Relaxed structures: monolayer ZrS2 on Zr(10-10)

The learned potential PET-MAD placed the sheet on the contact. DFT then relaxed the sheet and the contact's outer planes.

The sheet on a slab of the contact (S26Zr67), relaxed in r2SCAN+rVV10:
93
Lattice="-1.8391 9.556 0 -14.7125 -6.3707 0 0 0 24.9615" pbc="T T F"
Zr -12.465 -4.247 6.921
Zr -7.356 -3.185 6.921
Zr -13.078 -1.062 6.921
Zr -7.969 0 6.921
Zr -2.861 1.062 6.921
Zr -13.691 2.124 6.921
Zr -8.582 3.185 6.921
Zr -3.474 4.247 6.921
Zr -4.087 7.433 6.921
Zr -10.217 -2.124 7.73
Zr -5.109 -1.062 7.73
Zr 0 0 7.73
Zr -10.83 1.062 7.73
Zr -5.721 2.124 7.73
Zr -0.613 3.185 7.73
Zr -11.443 4.247 7.73
Zr -6.335 5.309 7.73
Zr -1.226 6.371 7.73
Zr -12.771 -2.655 9.572
Zr -7.663 -1.593 9.572
Zr -2.554 -0.531 9.572
Zr -13.384 0.531 9.572
Zr -8.276 1.593 9.572
Zr -3.167 2.655 9.572
Zr -13.997 3.716 9.572
Zr -8.889 4.778 9.572
Zr -3.78 5.84 9.572
Zr -9.911 -3.716 10.4
Zr -10.524 -0.531 10.4
Zr -5.415 0.531 10.4
Zr -0.306 1.593 10.4
Zr -11.136 2.654 10.4
Zr -6.028 3.716 10.4
Zr -0.92 4.778 10.4
Zr -6.641 6.902 10.4
Zr -1.533 7.963 10.4
Zr -7.416 -3.152 12.095
Zr -13.125 -1.298 12.099
Zr -13.702 2.617 12.072
Zr -2.962 1.088 12.345
Zr -3.365 7.356 12.375
Zr -12.454 -4.138 12.618
Zr -7.652 -0.447 12.579
Zr -8.827 2.209 12.568
Zr -4.436 4.679 12.867
Zr -10.23 -2.148 13.061
Zr -5.905 1.904 13.121
Zr -1.496 3.653 13.137
Zr -11.261 4.341 13.127
Zr -7.351 4.708 13.142
Zr -4.446 -1.684 13.179
Zr -0.112 0.365 13.281
Zr -15.102 0.425 13.393
Zr -11.345 0.808 13.359
S -2.326 -0.604 14.349
S -3.779 2.652 14.392
S -2.437 5.785 14.41
S -14.472 -3.747 14.513
S -9.379 -0.266 14.597
S -13.092 -0.491 14.698
S -5.958 -0.266 14.684
S -14.696 2.672 14.664
S -11.072 -3.85 14.808
S -9.452 5.696 14.78
S -5.844 5.877 14.802
S -7.655 2.741 14.864
S -11.337 2.709 15.063
Zr -1.842 1.62 15.806
Zr -2.1 7.994 15.866
Zr -14.984 -1.687 16.064
Zr -7.781 -1.501 16.123
Zr -11.177 -1.47 16.163
Zr -3.905 -1.511 16.273
Zr -3.87 4.845 16.256
Zr -13.164 -4.813 16.355
Zr -13.214 1.539 16.437
Zr -9.471 1.517 16.385
Zr -5.849 1.563 16.497
Zr -7.683 4.904 16.518
Zr -11.266 4.699 16.622
S -15.165 0.435 17.511
S -0.315 0.449 17.504
S -3.767 0.674 17.479
S -2.06 3.627 17.47
S -13.11 -2.615 17.562
S -3.878 6.963 17.561
S -9.475 -2.588 17.708
S -5.809 -2.466 17.665
S -5.716 3.772 17.676
S -11.335 0.494 17.778
S -7.605 0.477 17.823
S -13.196 3.682 17.89
S -9.377 3.719 17.932

The sheet on a slab of the contact (S26Zr85), relaxed in r2SCAN+rVV10:
111
Lattice="-1.8391 9.556 0 -14.7125 -6.3707 0 0 0 27.8213" pbc="T T F"
Zr -12.771 -2.655 6.952
Zr -7.663 -1.593 6.952
Zr -2.554 -0.531 6.952
Zr -13.384 0.531 6.952
Zr -8.276 1.593 6.952
Zr -3.167 2.655 6.952
Zr -13.997 3.716 6.952
Zr -8.889 4.778 6.952
Zr -3.78 5.84 6.952
Zr -9.911 -3.716 7.789
Zr -10.524 -0.531 7.789
Zr -5.415 0.531 7.789
Zr -0.306 1.593 7.789
Zr -11.136 2.654 7.789
Zr -6.028 3.716 7.789
Zr -0.92 4.778 7.789
Zr -6.641 6.902 7.789
Zr -1.533 7.963 7.789
Zr -12.465 -4.247 9.603
Zr -7.356 -3.185 9.603
Zr -13.078 -1.062 9.603
Zr -7.969 0 9.603
Zr -2.861 1.062 9.603
Zr -13.691 2.124 9.603
Zr -8.582 3.185 9.603
Zr -3.474 4.247 9.603
Zr -4.087 7.433 9.603
Zr -10.217 -2.124 10.511
Zr -5.109 -1.062 10.511
Zr 0 0 10.511
Zr -10.83 1.062 10.511
Zr -5.721 2.124 10.511
Zr -0.613 3.185 10.511
Zr -11.443 4.247 10.511
Zr -6.335 5.309 10.511
Zr -1.226 6.371 10.511
Zr -12.771 -2.655 12.377
Zr -7.663 -1.593 12.377
Zr -2.554 -0.531 12.377
Zr -13.384 0.531 12.377
Zr -8.276 1.593 12.377
Zr -3.167 2.655 12.377
Zr -13.997 3.716 12.377
Zr -8.889 4.778 12.377
Zr -3.78 5.84 12.377
Zr -9.911 -3.716 13.245
Zr -10.524 -0.531 13.245
Zr -5.415 0.531 13.245
Zr -0.306 1.593 13.245
Zr -11.136 2.654 13.245
Zr -6.028 3.716 13.245
Zr -0.92 4.778 13.245
Zr -6.641 6.902 13.245
Zr -1.533 7.963 13.245
Zr -12.486 -4.402 14.912
Zr -13.17 -0.454 14.935
Zr -8.648 3.234 14.926
Zr -2.768 4.287 15.185
Zr -4.173 7.51 15.166
Zr -8.185 -0.921 15.332
Zr -8.875 5.96 15.402
Zr -13.672 2.302 15.456
Zr -3.808 1.554 15.653
Zr -11.427 4.244 15.93
Zr -5.279 -1.257 15.956
Zr -0.877 0.536 16.021
Zr -10.658 1.158 15.984
Zr -6.72 1.573 15.964
Zr -5.68 4.735 16.026
Zr -14.499 -2.739 16.247
Zr -10.713 -2.314 16.206
Zr -1.325 6.805 16.173
S -3.163 -0.47 17.217
S -1.893 2.687 17.225
S -3.564 5.822 17.196
S -8.767 -3.407 17.431
S -15.692 2.683 17.375
S -14.089 -0.501 17.533
S -7.187 6.156 17.523
S -12.469 -3.623 17.55
S -8.855 2.546 17.603
S -5.225 2.739 17.634
S -7.044 -0.395 17.674
S -12.312 2.555 17.662
S -10.781 -0.445 17.934
Zr -1.508 4.862 18.722
Zr -3.072 8.057 18.661
Zr -9.014 4.907 18.947
Zr -14.324 -4.86 18.953
Zr -12.395 4.932 19.008
Zr -3.274 1.719 19.105
Zr -5.137 4.907 19.116
Zr -8.872 -1.62 19.197
Zr -14.406 1.585 19.201
Zr -12.62 -1.603 19.34
Zr -5.245 -1.578 19.329
Zr -7.081 1.761 19.337
Zr -10.663 1.567 19.467
S -1.458 0.504 20.317
S -5.006 7.095 20.323
S -14.577 -2.722 20.366
S -14.313 3.782 20.433
S -3.28 3.825 20.421
S -1.562 6.866 20.364
S -5.118 0.635 20.506
S -7.043 3.942 20.493
S -10.712 -2.655 20.626
S -7.006 -2.662 20.643
S -10.688 3.83 20.559
S -12.581 0.546 20.755
S -8.764 0.575 20.756
